Relaxed structures: Fm-3m Al(111) on P63/mmc AuSn(0001)

7 cells of Al(111) on 3 of AuSn(0001), with [12-3] along [1-100]; the film is strained by +0.9% and +0.9% in the plane and −0.5% along its normal. The learned potential PET-MAD placed the film on the substrate, for up to three pairs of terminations. DFT then relaxed up to 6 Å on each side of the interface, with the rest of the substrate held and the rest of the film rigid, and the same atoms of each slab alone.

The strained slab of Fm-3m Al(111) alone (Al42), relaxed in r2SCAN+rVV10:
42
Lattice="0 7.5072 0 -6.5014 -3.7536 0 0 0 25.6" pbc="T T F"
Al -5.736 -3.049 7.025
Al -3.879 -0.904 7.025
Al -2.021 1.241 7.025
Al -4.808 1.777 7.025
Al -0.164 3.386 7.025
Al -2.95 3.922 7.025
Al -1.093 6.067 7.025
Al -5.43 -1.461 9.347
Al -0.786 0.148 9.347
Al -3.573 0.684 9.347
Al -6.359 1.22 9.347
Al -1.715 2.829 9.347
Al -4.501 3.365 9.347
Al -2.644 5.51 9.347
Al -2.342 -0.392 11.658
Al -5.129 0.144 11.658
Al -0.485 1.753 11.658
Al -3.271 2.289 11.658
Al -6.058 2.825 11.658
Al -1.414 4.434 11.658
Al -4.2 4.97 11.658
Al -5.748 -3.073 13.942
Al -3.89 -0.928 13.942
Al -2.033 1.217 13.942
Al -4.819 1.753 13.942
Al -0.175 3.362 13.942
Al -2.962 3.898 13.942
Al -1.104 6.043 13.942
Al -5.438 -1.467 16.223
Al -0.794 0.141 16.223
Al -3.58 0.678 16.223
Al -6.366 1.214 16.223
Al -1.722 2.823 16.223
Al -4.509 3.359 16.223
Al -2.651 5.504 16.223
Al -2.346 -0.397 18.529
Al -5.133 0.139 18.529
Al -0.489 1.748 18.529
Al -3.275 2.284 18.529
Al -6.061 2.82 18.529
Al -1.417 4.429 18.529
Al -4.204 4.965 18.529

The interface (Al42Au15Sn15), relaxed in r2SCAN+rVV10:
72
Lattice="0 7.5072 0 -6.5014 -3.7536 0 0 0 40.32" pbc="T T F"
Au -4.341 -0.011 7.004
Au -2.173 3.743 7.004
Au -0.006 7.496 7.004
Sn -2.172 1.244 8.175
Sn -4.339 4.998 8.175
Sn -0.005 4.998 8.175
Au -6.499 -3.75 9.813
Au -4.332 0.003 9.813
Au -2.164 3.757 9.813
Sn -6.499 -1.25 11.172
Sn -2.165 -1.25 11.172
Sn -4.332 2.504 11.172
Au -4.334 0 12.612
Au 0 0 12.612
Au -2.167 3.754 12.612
Sn -4.334 -2.502 14.008
Sn -2.167 1.251 14.008
Sn 0 5.005 14.008
Au -4.348 0.01 15.411
Au -6.497 3.748 15.409
Au -2.166 3.766 15.411
Sn -6.494 -1.239 16.793
Sn -2.154 -1.239 16.79
Sn -4.326 2.505 16.802
Au -6.47 -3.716 18.246
Au -2.159 3.754 18.245
Au -4.267 -0.015 18.253
Sn -6.468 1.253 19.278
Sn -2.122 1.269 19.483
Sn -4.295 5.009 19.451
Al -4.428 -0.817 21.884
Al -1.638 -0.329 21.924
Al -3.539 1.866 21.933
Al -0.697 2.398 21.92
Al -5.376 3.977 21.924
Al -2.568 4.529 21.876
Al -6.281 1.306 21.989
Al -5.974 -0.312 24.248
Al -3.187 0.23 24.225
Al -0.423 0.77 24.232
Al -2.264 2.899 24.227
Al -4.121 5.056 24.184
Al -1.345 5.586 24.239
Al -5.052 2.38 24.259
Al -5.673 -1.918 26.543
Al -2.887 -1.382 26.543
Al -4.745 0.763 26.543
Al -1.958 1.299 26.543
Al -3.816 3.444 26.543
Al -1.029 3.98 26.543
Al -0.101 6.661 26.543
Al -4.435 -0.846 28.828
Al -1.649 -0.31 28.828
Al -6.293 1.299 28.828
Al -3.506 1.835 28.828
Al -0.72 2.372 28.828
Al -5.364 3.98 28.828
Al -2.577 4.516 28.828
Al -5.981 -0.312 31.108
Al -3.195 0.225 31.108
Al -0.408 0.761 31.108
Al -5.052 2.369 31.108
Al -2.266 2.906 31.108
Al -4.123 5.051 31.108
Al -1.337 5.587 31.108
Al -5.667 -1.918 33.414
Al -2.881 -1.381 33.414
Al -4.738 0.763 33.414
Al -1.952 1.3 33.414
Al -3.809 3.445 33.414
Al -1.023 3.981 33.414
Al -0.094 6.662 33.414
